Relaxed surfaces of YZr5N4 (C2/m)

Miller indices refer to the conventional cell with roughly a = 14.2 Å, b = 3.3 Å, c = 6.7 Å, beta = 104.5°. A slab's termination, or an adsorbate's site, needn't be the most stable one. Unless it was free, the lattice is the bulk crystal's, which may come from another functional.

A (100) slab (8 N, 2 Y and 10 Zr atoms), relaxed in r2SCAN with the first 7 atoms held:
20
Lattice="3.3206 0 0 0 6.6957 0 0 0 26.7627" pbc="T T F"
N 1.66 1.404 12.157
Y 0 3.167 12.229
Zr 0 6.515 12.229
N 1.66 4.929 12.301
Zr 1.66 1.576 14.462
N 0 3.145 14.569
Zr 1.66 4.69 14.563
N 1.66 4.864 7.618
Zr 0 3.331 7.729
Zr 0 6.371 7.866
Zr 1.66 1.611 9.905
N 0 3.182 9.904
Zr 1.66 4.754 9.971
Zr 0 6.599 16.659
N 1.66 1.417 16.777
Zr 0 2.94 16.77
Zr 1.66 4.754 18.785
N 0 6.321 18.934
N 0 3.214 19.035
Y 1.66 1.403 19.079

A (11-2) slab (20 N, 5 Y and 25 Zr atoms), relaxed in r2SCAN:
50
Lattice="7.2296 0 0 3.1593 8.8857 0 0 0 24.8983" pbc="T T F"
N 4.999 0.813 7.721
N 7.95 2.347 7.681
N 2.397 6.567 7.675
N 5.39 8.126 7.666
Y 10.375 8.882 7.728
Zr 4.537 6.085 7.794
Zr 7.513 7.492 7.822
Zr 2.872 1.377 7.897
Zr 5.838 2.893 7.868
Zr 8.807 4.476 7.907
Zr 5.112 0.761 10.036
N 8.748 4.494 10.046
Zr 5.328 8.177 10.032
N 2.973 1.446 10.105
Y 7.992 2.187 10.126
N 5.794 2.962 10.089
Zr 6.538 5.122 10.14
Zr 2.379 6.674 10.097
N 3.15 8.813 10.135
Zr 3.649 3.628 10.157
Zr 2.972 1.515 12.351
Zr 5.872 3.003 12.351
Y 8.755 4.421 12.449
N 6.547 5.19 12.431
N 9.504 6.713 12.379
Zr 10.334 8.864 12.449
N 0.776 2.13 12.52
N 3.733 3.652 12.468
Zr 4.408 5.84 12.547
Zr 7.308 7.327 12.547
Zr 6.631 5.214 14.741
N 7.13 0.029 14.764
Zr 7.901 2.169 14.801
Zr 3.742 3.721 14.758
N 4.486 5.88 14.809
Y 9.518 6.656 14.772
N 7.306 7.397 14.793
Zr 4.952 0.666 14.867
N 8.762 4.348 14.852
Zr 5.168 8.082 14.863
Zr 8.703 4.366 16.991
Zr 4.442 5.95 17.03
Zr 7.408 7.465 17.002
Zr 2.767 1.35 17.077
Zr 5.743 2.758 17.104
N 4.89 0.717 17.232
N 7.883 2.275 17.224
N 2.33 6.496 17.217
N 5.281 8.03 17.178
Y 10.293 8.847 17.17
